Relaxed structures: C2/c SrGeO3(11-1) on P4/nmm BiOF(001)

1 cell of SrGeO3(11-1) on 6 of BiOF(001), with [1-10] along [100]; the film is strained by +3.3% and −1.1% in the plane and −0.2% along its normal. The learned potential PET-MAD placed the film on the substrate, for up to three pairs of terminations. DFT then relaxed up to 6 Å on each side of the interface, with the rest of the substrate held and the rest of the film rigid, and the same atoms of each slab alone.

The interface (36 Bi, 36 F, 24 Ge, 108 O and 24 Sr atoms), relaxed in r2SCAN+rVV10:
228
Lattice="7.4578 0 0 0 11.1867 0 0 0 56" pbc="T T F"
F 2.001 0.173 7.014
F 5.73 0.173 7.014
F 2.001 3.902 7.014
F 5.73 3.902 7.014
F 2.001 7.631 7.014
F 5.73 7.631 7.014
Bi 3.627 1.746 7.838
Bi 7.356 1.746 7.838
Bi 3.627 5.475 7.838
Bi 7.356 5.475 7.838
Bi 3.627 9.204 7.838
Bi 7.356 9.204 7.838
O 1.844 1.847 9.146
O 5.573 1.847 9.146
O 3.713 3.707 9.145
O 7.442 3.707 9.145
O 1.844 5.576 9.146
O 5.573 5.576 9.146
O 3.713 7.436 9.145
O 7.442 7.436 9.145
O 1.844 9.305 9.146
O 5.573 9.305 9.146
O 3.713 11.164 9.145
O 7.442 11.164 9.145
Bi 1.819 3.669 10.433
Bi 5.548 3.669 10.433
Bi 1.819 7.398 10.433
Bi 5.548 7.398 10.433
Bi 1.819 11.127 10.433
Bi 5.548 11.127 10.433
F 0.049 1.937 11.307
F 3.778 1.937 11.307
F 0.049 5.666 11.307
F 3.778 5.666 11.307
F 0.049 9.395 11.307
F 3.778 9.395 11.307
F 1.864 0 13.187
F 5.593 0 13.187
F 1.864 3.729 13.187
F 5.593 3.729 13.187
F 1.864 7.458 13.187
F 5.593 7.458 13.187
Bi 0 1.864 14.037
Bi 3.729 1.864 14.037
Bi 0 5.593 14.037
Bi 3.729 5.593 14.037
Bi 0 9.322 14.037
Bi 3.729 9.322 14.037
O 0 0 15.334
O 3.729 0 15.334
O 1.864 1.864 15.334
O 5.593 1.864 15.334
O 0 3.729 15.334
O 3.729 3.729 15.334
O 1.864 5.593 15.334
O 5.593 5.593 15.334
O 0 7.458 15.334
O 3.729 7.458 15.334
O 1.864 9.322 15.334
O 5.593 9.322 15.334
Bi 1.864 0 16.631
Bi 5.593 0 16.631
Bi 1.864 3.729 16.631
Bi 5.593 3.729 16.631
Bi 1.864 7.458 16.631
Bi 5.593 7.458 16.631
F 0 1.864 17.481
F 3.729 1.864 17.481
F 0 5.593 17.481
F 3.729 5.593 17.481
F 0 9.322 17.481
F 3.729 9.322 17.481
F 1.952 0.022 19.345
F 5.427 0.086 19.364
F 1.709 3.802 19.403
F 5.693 3.774 19.361
F 1.946 7.264 19.353
F 5.455 7.26 19.378
Bi 3.731 1.839 20.23
Bi 7.451 5.561 20.212
Bi 3.716 5.66 20.2
Bi 0.014 9.331 20.24
Bi 3.741 9.412 20.228
Bi 7.431 1.941 20.251
O 5.607 9.337 21.411
O 0.054 11.184 21.434
O 3.666 0.055 21.509
O 5.571 1.947 21.505
O 5.573 5.541 21.526
O 0.063 7.466 21.497
O 3.67 7.455 21.517
O 1.859 9.32 21.538
O 1.834 1.909 21.561
O 3.685 3.7 21.594
O 0.004 3.762 21.597
O 1.836 5.584 21.598
Bi 1.829 0.049 22.749
Bi 5.552 3.769 22.77
Bi 1.862 7.446 22.771
Bi 5.571 7.526 22.826
Bi 1.921 3.757 22.87
Bi 5.702 11.184 22.985
F 3.952 9.431 23.519
F 7.389 1.548 23.589
F 7.184 9.428 23.62
F 3.631 5.364 23.692
F 3.373 1.886 24.017
F 7.326 5.9 23.99
O 5.113 7.737 25.146
O 5.304 10.99 25.336
Ge 4.835 9.353 25.681
O 3.111 9.628 26.069
Sr 3.007 0.951 26.277
Sr 6.869 6.576 26.349
O 0.63 1.804 26.593
O 1.428 7.505 27.059
O 5.768 9.185 27.258
Ge 2.186 8.983 27.434
Ge 0.854 3.126 27.635
O 0.424 4.782 27.583
O 2.674 3.231 27.8
O 1.53 10.435 28.072
Sr 6.734 0.187 28.151
Sr 2.908 5.838 28.271
O 4.386 1.148 28.48
O 5.501 6.686 28.595
O 3.366 8.417 28.69
Ge 5.168 8.381 28.733
Ge 3.709 2.592 29.137
O 0.077 2.634 29.193
O 4.448 4.012 29.745
O 5.579 9.519 29.941
Sr 6.666 5.012 30.08
Sr 3.001 10.586 30.216
O 1.797 5.934 30.378
O 2.63 2.067 30.479
O 0.466 0.348 30.718
Ge 0.83 2.013 30.703
Ge 1.493 7.208 31.497
O 1.885 8.868 31.516
O 7.153 7.187 31.683
O 0.491 3.232 31.858
Sr 6.771 9.845 32.013
Sr 3.1 4.228 32.094
O 4.202 10.869 32.297
O 5.32 5.276 32.432
O 2.265 6.627 33.017
Ge 6.074 6.68 33.041
Ge 4.579 0.879 33.452
O 4.219 2.545 33.47
O 6.378 0.804 33.623
O 5.359 8.107 33.663
Sr 6.771 3.459 33.997
Sr 3.042 9.052 33.996
O 0.722 9.996 34.333
O 7.16 6.113 34.37
O 1.858 4.371 34.523
Ge 1.502 6.037 34.539
Ge 0.008 0.238 34.953
O 3.816 0.287 34.972
O 0.76 1.646 35.557
O 1.88 7.232 35.695
Sr 2.981 2.692 35.899
Sr 6.769 8.261 35.98
O 5.587 3.684 36.133
O 6.386 10.922 36.312
O 4.204 9.234 36.479
Ge 4.588 10.896 36.495
Ge 5.248 4.901 37.288
O 5.64 6.561 37.308
O 3.45 4.88 37.474
O 4.246 0.925 37.649
Sr 3.068 7.538 37.804
Sr 6.855 1.92 37.886
O 0.499 8.562 38.089
O 1.617 2.969 38.224
O 6.02 4.32 38.809
Ge 2.371 4.373 38.832
Ge 0.876 9.759 39.243
O 0.516 0.238 39.261
O 2.675 9.683 39.414
O 1.657 5.8 39.455
Sr 3.068 1.152 39.788
Sr 6.797 6.744 39.787
O 4.476 7.689 40.124
O 3.457 3.805 40.161
O 5.613 2.063 40.314
Ge 5.256 3.729 40.33
Ge 3.762 9.117 40.744
O 0.113 9.166 40.764
O 4.515 10.525 41.348
O 5.635 4.925 41.486
Sr 6.736 0.384 41.691
Sr 3.066 5.954 41.771
O 1.884 1.377 41.924
O 2.683 8.615 42.103
O 0.501 6.927 42.27
Ge 0.885 8.588 42.286
Ge 1.549 2.582 43.105
O 1.915 4.248 43.122
O 7.204 2.535 43.286
O 0.584 9.86 43.402
Sr 6.821 5.225 43.581
Sr 3.162 10.796 43.685
O 4.314 6.329 43.765
O 5.366 0.604 43.983
O 2.25 1.917 44.629
Ge 6.107 2.011 44.607
Ge 4.64 7.442 45.008
O 6.433 7.372 45.146
O 5.425 3.461 45.231
O 4.335 9.145 45.174
Sr 6.909 9.949 45.475
Sr 3.069 4.369 45.814
O 0.729 5.366 45.932
O 7.101 1.341 45.963
Ge 1.458 1.429 46.186
O 1.909 10.969 46.306
O 3.886 6.74 46.456
Ge 0.045 6.845 46.508
O 0.841 8.319 46.81
O 1.637 2.743 47.243
Sr 6.769 3.803 47.366
Sr 2.964 9.037 47.391
O 6.508 6.304 47.867
O 4.471 4.606 48.03
Ge 4.691 6.309 48.089
O 4.15 7.641 48.974

The strained slab of C2/c SrGeO3(11-1) alone (24 Ge, 72 O and 24 Sr atoms), relaxed in r2SCAN+rVV10:
120
Lattice="7.4578 0 0 0 11.1867 0 0 0 38.4" pbc="T T F"
O 5.736 8.215 7.092
Ge 5.157 9.508 8.016
O 5.366 0.025 8.111
O 3.344 9.469 8.25
Sr 3.052 0.799 8.729
Sr 6.853 6.768 8.697
O 0.708 1.822 8.876
O 1.524 7.47 9.288
Ge 2.329 8.94 9.598
O 5.941 9.037 9.648
O 0.449 4.812 9.79
Ge 0.891 3.16 9.908
O 2.707 3.242 10.133
O 1.654 10.425 10.177
Sr 6.756 0.217 10.327
Sr 2.901 5.823 10.62
O 4.387 1.13 10.878
O 5.486 6.637 10.922
O 3.39 8.407 10.966
Ge 5.183 8.34 11.095
Ge 3.707 2.587 11.492
O 0.103 2.682 11.472
O 4.441 4.005 12.108
O 5.511 9.47 12.325
Sr 6.654 4.99 12.412
Sr 3.001 10.564 12.513
O 1.769 5.925 12.693
O 2.609 2.067 12.815
O 0.445 0.347 12.965
Ge 0.807 2.016 12.994
Ge 1.473 7.203 13.807
O 1.865 8.863 13.827
O 7.133 7.182 13.994
O 0.47 3.227 14.168
Sr 6.751 9.84 14.324
Sr 3.08 4.222 14.405
O 4.182 10.864 14.608
O 5.3 5.271 14.743
O 2.245 6.622 15.328
Ge 6.054 6.675 15.351
Ge 4.559 0.874 15.763
O 4.199 2.54 15.781
O 6.358 0.798 15.933
O 5.339 8.102 15.974
Sr 6.751 3.454 16.307
Sr 3.022 9.047 16.307
O 0.701 9.991 16.643
O 7.14 6.107 16.681
O 1.838 4.366 16.833
Ge 1.481 6.032 16.85
Ge 7.445 0.233 17.264
O 3.796 0.282 17.283
O 0.74 1.64 17.868
O 1.86 7.227 18.005
Sr 2.961 2.687 18.21
Sr 6.748 8.256 18.29
O 5.567 3.679 18.444
O 6.366 10.917 18.622
O 4.184 9.229 18.79
Ge 4.568 10.89 18.805
Ge 5.228 4.896 19.599
O 5.62 6.555 19.618
O 3.43 4.875 19.785
O 4.225 0.92 19.959
Sr 3.048 7.533 20.115
Sr 6.835 1.915 20.196
O 0.479 8.557 20.399
O 1.597 2.964 20.534
O 6 4.315 21.119
Ge 2.351 4.368 21.143
O 0.496 0.233 21.572
Ge 0.856 9.754 21.554
O 2.655 9.678 21.724
O 1.636 5.795 21.765
Sr 3.048 1.147 22.099
Sr 6.777 6.739 22.098
O 4.456 7.684 22.434
O 3.437 3.8 22.472
O 5.593 2.058 22.625
Ge 5.236 3.724 22.641
Ge 3.742 9.112 23.055
O 0.093 9.161 23.074
O 4.495 10.52 23.659
O 5.615 4.92 23.797
Sr 6.716 0.379 24.001
Sr 3.046 5.949 24.082
O 1.864 1.372 24.235
O 2.663 8.61 24.414
O 0.481 6.922 24.581
Ge 0.865 8.583 24.596
Ge 1.529 2.577 25.415
O 1.895 4.242 25.433
O 7.184 2.53 25.596
O 0.563 9.854 25.713
Sr 6.801 5.22 25.892
Sr 3.142 10.791 25.995
O 4.294 6.324 26.076
O 5.345 0.599 26.294
O 2.23 1.912 26.94
Ge 6.087 2.006 26.918
Ge 4.62 7.437 27.319
O 5.404 3.456 27.542
O 6.412 7.367 27.457
O 4.315 9.139 27.485
Sr 6.889 9.944 27.786
Sr 3.049 4.364 28.125
O 0.708 5.361 28.242
O 7.081 1.336 28.274
Ge 1.438 1.423 28.496
O 1.889 10.964 28.617
O 3.866 6.735 28.767
Ge 0.025 6.84 28.819
O 0.82 8.314 29.121
O 1.617 2.738 29.554
Sr 6.749 3.798 29.676
Sr 2.944 9.032 29.702
O 6.487 6.299 30.177
O 4.451 4.6 30.341
Ge 4.671 6.304 30.4
O 4.13 7.636 31.285
